Relaxed structures: Pm-3m TiRe(100) on P-6m2 WC(10-10)

8 cells of TiRe(100) on 9 of WC(10-10), with [01-1] along [0001]; the film is strained by −0.5% and −3.0% in the plane and +2.2% along its normal. The learned potential PET-MAD placed the film on the substrate, for up to three pairs of terminations. DFT then relaxed up to 6 Å on each side of the interface, with the rest of the substrate held and the rest of the film rigid, and the same atoms of each slab alone.

The interface (45 C, 32 Re, 32 Ti and 45 W atoms), relaxed in r2SCAN+rVV10:
154
Lattice="8.4986 0 0 0 8.7147 0 0 0 38.4" pbc="T T F"
W 2.83 0 7.485
W 5.663 0 7.485
W 8.496 0 7.485
W 2.83 2.904 7.485
W 5.663 2.904 7.485
W 8.496 2.904 7.485
W 2.83 5.809 7.485
W 5.663 5.809 7.485
W 8.496 5.809 7.485
C 1.413 1.452 8.211
C 4.246 1.452 8.211
C 7.079 1.452 8.211
C 1.413 4.357 8.211
C 4.246 4.357 8.211
C 7.079 4.357 8.211
C 1.413 7.262 8.211
C 4.246 7.262 8.211
C 7.079 7.262 8.211
W 2.831 1.452 9.916
W 5.664 1.452 9.916
W 8.497 1.452 9.916
W 2.831 4.357 9.916
W 5.664 4.357 9.916
W 8.497 4.357 9.916
W 2.831 7.262 9.916
W 5.664 7.262 9.916
W 8.497 7.262 9.916
C 1.411 0 10.772
C 4.244 0 10.772
C 7.077 0 10.772
C 1.411 2.905 10.772
C 4.244 2.905 10.772
C 7.077 2.905 10.772
C 1.411 5.81 10.772
C 4.244 5.81 10.772
C 7.077 5.81 10.772
W 0 0 12.446
W 2.833 0 12.446
W 5.666 0 12.446
W 0 2.905 12.446
W 2.833 2.905 12.446
W 5.666 2.905 12.446
W 0 5.81 12.446
W 2.833 5.81 12.446
W 5.666 5.81 12.446
C 1.416 1.452 13.284
C 4.249 1.452 13.284
C 7.082 1.452 13.284
C 1.416 4.357 13.284
C 4.249 4.357 13.284
C 7.082 4.357 13.284
C 1.416 7.262 13.284
C 4.249 7.262 13.284
C 7.082 7.262 13.284
W 2.835 1.453 14.957
W 5.666 1.453 14.959
W 8.496 1.453 14.957
W 0.003 4.357 14.962
W 2.83 4.357 14.962
W 5.666 4.357 14.955
W 2.835 7.262 14.957
W 5.666 7.262 14.959
W 8.497 7.262 14.957
C 1.417 0 15.779
C 4.249 0 15.792
C 7.083 0 15.792
C 1.417 2.908 15.802
C 4.248 2.901 15.794
C 7.083 2.901 15.794
C 1.417 5.807 15.802
C 4.248 5.814 15.794
C 7.083 5.814 15.794
W 2.835 0 17.454
W 5.666 0 17.466
W 8.496 0 17.455
W 0.002 2.903 17.471
W 2.831 2.903 17.471
W 5.666 2.905 17.466
W 0.002 5.812 17.471
W 2.831 5.812 17.471
W 5.666 5.81 17.466
C 1.416 1.446 18.217
C 4.242 4.357 18.208
C 7.09 4.357 18.208
C 1.417 7.269 18.217
C 4.266 1.435 18.293
C 7.066 1.435 18.293
C 4.266 7.28 18.293
C 7.066 7.28 18.293
C 1.416 4.357 18.355
Re 3.858 0 19.923
Re 7.473 0 19.923
Re 5.666 1.869 19.939
Re 3.236 4.358 19.93
Re 8.096 4.358 19.93
Re 5.666 6.847 19.939
Re 1.416 2.414 19.965
Re 1.416 6.302 19.965
Ti 5.666 4.357 21.411
Ti 1.417 0 21.455
Ti 3.525 2.199 21.665
Ti 7.806 2.199 21.665
Ti 3.525 6.517 21.665
Ti 7.806 6.517 21.665
Ti 5.666 0.001 21.832
Ti 1.416 4.358 21.882
Re 3.518 0 23.159
Re 7.813 0 23.159
Re 1.416 2.16 23.178
Re 5.666 2.2 23.158
Re 3.564 4.358 23.171
Re 7.767 4.358 23.171
Re 5.666 6.515 23.158
Re 1.416 6.555 23.178
Ti 1.416 0 24.738
Ti 5.665 4.358 24.737
Ti 5.665 0 24.782
Ti 3.544 2.177 24.763
Ti 7.786 2.177 24.763
Ti 1.416 4.358 24.802
Ti 3.545 6.538 24.763
Ti 7.786 6.538 24.763
Re 3.541 0.001 26.341
Re 7.79 0.001 26.341
Re 1.416 2.179 26.341
Re 5.665 2.179 26.341
Re 3.541 4.358 26.341
Re 7.79 4.358 26.341
Re 1.416 6.537 26.341
Re 5.665 6.537 26.341
Ti 1.417 0.004 27.902
Ti 5.666 0.004 27.902
Ti 3.541 2.182 27.902
Ti 7.79 2.182 27.902
Ti 1.417 4.361 27.902
Ti 5.666 4.361 27.902
Ti 3.541 6.54 27.902
Ti 7.79 6.54 27.902
Re 3.539 0 29.541
Re 7.788 0 29.541
Re 1.414 2.179 29.541
Re 5.664 2.179 29.541
Re 3.539 4.358 29.541
Re 7.788 4.358 29.541
Re 1.414 6.536 29.541
Re 5.664 6.536 29.541
Ti 1.417 0.003 30.957
Ti 5.666 0.003 30.957
Ti 3.542 2.181 30.957
Ti 7.791 2.181 30.957
Ti 1.417 4.36 30.957
Ti 5.666 4.36 30.957
Ti 3.542 6.539 30.957
Ti 7.791 6.539 30.957

The strained slab of Pm-3m TiRe(100) alone (32 Re and 32 Ti atoms), relaxed in r2SCAN+rVV10:
64
Lattice="8.4986 0 0 0 8.7147 0 0 0 24" pbc="T T F"
Re 3.79 0.162 6.606
Re 5.555 1.826 6.581
Re 1.533 2.526 6.58
Re 3.29 4.197 6.605
Re 8.043 4.513 6.605
Re 1.299 6.186 6.581
Re 5.778 6.886 6.58
Re 7.543 8.548 6.606
Ti 5.667 4.355 7.972
Ti 1.418 8.712 7.973
Ti 7.791 2.175 8.06
Ti 3.541 6.534 8.06
Ti 3.542 2.178 8.237
Ti 7.789 6.533 8.237
Ti 1.417 4.355 8.34
Ti 5.666 8.713 8.339
Re 7.826 0.007 9.674
Re 1.399 2.155 9.689
Re 5.685 2.198 9.69
Re 7.755 4.345 9.674
Re 3.577 4.365 9.674
Re 5.647 6.513 9.69
Re 1.435 6.555 9.69
Re 3.506 8.703 9.674
Ti 5.666 4.355 11.245
Ti 1.417 8.712 11.245
Ti 3.541 2.177 11.275
Ti 7.791 2.176 11.255
Ti 1.417 4.355 11.296
Ti 3.541 6.534 11.255
Ti 7.79 6.534 11.275
Ti 5.666 8.712 11.296
Re 1.417 2.177 12.832
Re 5.666 2.177 12.832
Re 3.541 4.356 12.832
Re 7.791 4.356 12.832
Re 1.417 6.534 12.832
Re 5.666 6.534 12.832
Re 3.541 8.713 12.832
Re 7.791 8.713 12.832
Ti 1.417 0.001 14.393
Ti 5.666 0.001 14.393
Ti 3.542 2.18 14.393
Ti 7.791 2.18 14.393
Ti 1.417 4.358 14.393
Ti 5.666 4.358 14.393
Ti 3.542 6.537 14.393
Ti 7.791 6.537 14.393
Re 1.415 2.176 16.032
Re 5.664 2.176 16.032
Re 3.54 4.355 16.032
Re 7.789 4.355 16.032
Re 1.415 6.534 16.032
Re 5.664 6.534 16.032
Re 3.54 8.713 16.032
Re 7.789 8.713 16.032
Ti 1.418 0 17.448
Ti 5.667 0 17.448
Ti 3.542 2.179 17.448
Ti 7.792 2.179 17.448
Ti 1.418 4.357 17.448
Ti 5.667 4.357 17.448
Ti 3.542 6.536 17.448
Ti 7.792 6.536 17.448

The interface (45 C, 32 Re, 32 Ti and 45 W atoms), relaxed in r2SCAN+rVV10:
154
Lattice="8.4986 0 0 0 8.7147 0 0 0 38.4" pbc="T T F"
W 2.83 0 7.463
W 5.663 0 7.463
W 8.496 0 7.463
W 2.83 2.904 7.463
W 5.663 2.904 7.463
W 8.496 2.904 7.463
W 2.83 5.809 7.463
W 5.663 5.809 7.463
W 8.496 5.809 7.463
C 1.413 1.452 8.19
C 4.246 1.452 8.19
C 7.079 1.452 8.19
C 1.413 4.357 8.19
C 4.246 4.357 8.19
C 7.079 4.357 8.19
C 1.413 7.262 8.19
C 4.246 7.262 8.19
C 7.079 7.262 8.19
W 2.831 1.452 9.894
W 5.664 1.452 9.894
W 8.497 1.452 9.894
W 2.831 4.357 9.894
W 5.664 4.357 9.894
W 8.497 4.357 9.894
W 2.831 7.262 9.894
W 5.664 7.262 9.894
W 8.497 7.262 9.894
C 1.411 0 10.75
C 4.244 0 10.75
C 7.077 0 10.75
C 1.411 2.905 10.75
C 4.244 2.905 10.75
C 7.077 2.905 10.75
C 1.411 5.81 10.75
C 4.244 5.81 10.75
C 7.077 5.81 10.75
W 0 0 12.424
W 2.833 0 12.424
W 5.666 0 12.424
W 0 2.905 12.424
W 2.833 2.905 12.424
W 5.666 2.905 12.424
W 0 5.81 12.424
W 2.833 5.81 12.424
W 5.666 5.81 12.424
C 1.416 1.452 13.263
C 4.249 1.452 13.263
C 7.082 1.452 13.263
C 1.416 4.357 13.263
C 4.249 4.357 13.263
C 7.082 4.357 13.263
C 1.416 7.262 13.263
C 4.249 7.262 13.263
C 7.082 7.262 13.263
W 2.834 1.455 14.933
W 5.666 1.457 14.948
W 8.497 1.455 14.934
W 0.002 4.368 14.94
W 2.831 4.368 14.94
W 5.666 4.357 14.929
W 5.666 7.277 14.93
W 0.003 7.264 14.953
W 2.83 7.264 14.953
C 1.416 2.918 15.731
C 4.253 0.015 15.779
C 7.079 0.015 15.779
C 4.255 2.912 15.777
C 7.078 2.912 15.779
C 1.417 5.822 15.839
C 4.235 5.811 15.751
C 7.097 5.811 15.75
C 1.417 8.706 15.784
W 0.001 2.904 17.411
W 2.832 2.905 17.407
W 5.666 5.83 17.356
W 0.001 0.015 17.461
W 2.832 0.016 17.463
W 5.666 0.003 17.49
W 5.666 2.93 17.499
W 2.855 5.812 17.526
W 8.476 5.812 17.525
C 1.418 1.491 18.044
C 4.283 7.251 18.123
C 7.048 7.251 18.119
C 4.293 4.377 18.239
C 7.037 4.378 18.242
C 1.418 4.312 18.285
C 4.216 1.511 18.372
C 7.117 1.508 18.38
C 1.414 7.351 18.6
Ti 5.658 5.175 19.892
Ti 1.406 0.834 19.96
Ti 7.718 3.249 20.004
Ti 3.596 3.253 19.999
Ti 3.474 7.539 20.024
Ti 7.844 7.541 20.021
Ti 5.657 1.176 20.056
Ti 1.41 5.468 20.114
Re 3.529 1.08 21.579
Re 7.784 1.08 21.581
Re 1.408 3.228 21.583
Re 5.657 3.255 21.585
Re 3.543 5.433 21.586
Re 7.772 5.433 21.586
Re 1.409 7.595 21.638
Re 5.658 7.604 21.552
Ti 1.408 1.099 23.144
Ti 5.657 5.46 23.149
Ti 5.657 1.097 23.179
Ti 3.521 3.282 23.166
Ti 7.793 3.283 23.167
Ti 1.408 5.451 23.194
Ti 3.555 7.639 23.159
Ti 7.76 7.639 23.158
Re 3.532 1.109 24.743
Re 7.782 1.109 24.743
Re 5.657 3.292 24.746
Re 3.537 5.467 24.748
Re 7.777 5.467 24.748
Re 1.408 7.647 24.746
Re 1.408 3.284 24.754
Re 5.657 7.642 24.753
Ti 1.408 1.111 26.304
Ti 5.657 1.111 26.304
Ti 3.533 3.289 26.304
Ti 7.782 3.289 26.304
Ti 1.408 5.468 26.304
Ti 5.657 5.468 26.304
Ti 3.533 7.647 26.304
Ti 7.782 7.647 26.304
Re 3.532 1.111 27.889
Re 7.782 1.111 27.889
Re 1.408 3.289 27.889
Re 5.657 3.289 27.889
Re 3.532 5.468 27.889
Re 7.782 5.468 27.889
Re 1.408 7.647 27.889
Re 5.657 7.647 27.889
Ti 1.411 1.113 29.451
Ti 5.66 1.113 29.451
Ti 3.536 3.291 29.451
Ti 7.785 3.291 29.451
Ti 1.411 5.47 29.451
Ti 5.66 5.47 29.451
Ti 3.536 7.649 29.451
Ti 7.785 7.649 29.451
Re 3.539 1.115 30.9
Re 7.789 1.115 30.9
Re 1.415 3.294 30.9
Re 5.664 3.294 30.9
Re 3.539 5.472 30.9
Re 7.789 5.472 30.9
Re 1.415 7.651 30.9
Re 5.664 7.651 30.9

The strained slab of Pm-3m TiRe(100) alone (32 Re and 32 Ti atoms), relaxed in r2SCAN+rVV10:
64
Lattice="8.4986 0 0 0 8.7147 0 0 0 24" pbc="T T F"
Ti 1.413 1.219 6.628
Ti 5.662 1.219 6.628
Ti 3.538 3.398 6.628
Ti 7.787 3.398 6.628
Ti 1.413 5.577 6.628
Ti 5.662 5.577 6.628
Ti 3.538 7.755 6.628
Ti 7.787 7.755 6.628
Re 3.536 1.218 8.025
Re 7.785 1.218 8.025
Re 1.411 3.397 8.025
Re 5.661 3.397 8.025
Re 3.536 5.575 8.025
Re 7.785 5.575 8.025
Re 1.411 7.754 8.025
Re 5.661 7.754 8.025
Ti 1.411 1.218 9.66
Ti 5.66 1.218 9.66
Ti 3.536 3.397 9.66
Ti 7.785 3.397 9.66
Ti 1.411 5.575 9.66
Ti 5.66 5.575 9.66
Ti 3.536 7.754 9.66
Ti 7.785 7.754 9.66
Re 3.535 1.217 11.239
Re 7.785 1.217 11.239
Re 1.411 3.396 11.239
Re 5.66 3.396 11.239
Re 3.535 5.575 11.239
Re 7.785 5.575 11.239
Re 1.411 7.754 11.239
Re 5.66 7.754 11.239
Ti 1.411 1.217 12.797
Ti 5.661 1.217 12.797
Ti 3.536 3.396 12.797
Ti 7.785 3.396 12.797
Ti 1.411 5.575 12.797
Ti 5.661 5.575 12.797
Ti 3.536 7.753 12.797
Ti 7.785 7.753 12.797
Re 3.536 1.217 14.381
Re 7.785 1.217 14.381
Re 1.411 3.396 14.381
Re 5.66 3.396 14.381
Re 3.536 5.575 14.381
Re 7.785 5.575 14.381
Re 1.411 7.753 14.381
Re 5.66 7.753 14.381
Ti 1.415 1.219 15.944
Ti 5.664 1.219 15.944
Ti 3.539 3.398 15.944
Ti 7.789 3.398 15.944
Ti 1.415 5.577 15.944
Ti 5.664 5.577 15.944
Ti 3.539 7.756 15.944
Ti 7.789 7.756 15.944
Re 3.543 1.222 17.392
Re 7.792 1.222 17.392
Re 1.418 3.4 17.392
Re 5.667 3.4 17.392
Re 3.543 5.579 17.392
Re 7.792 5.579 17.392
Re 1.418 7.758 17.392
Re 5.667 7.758 17.392
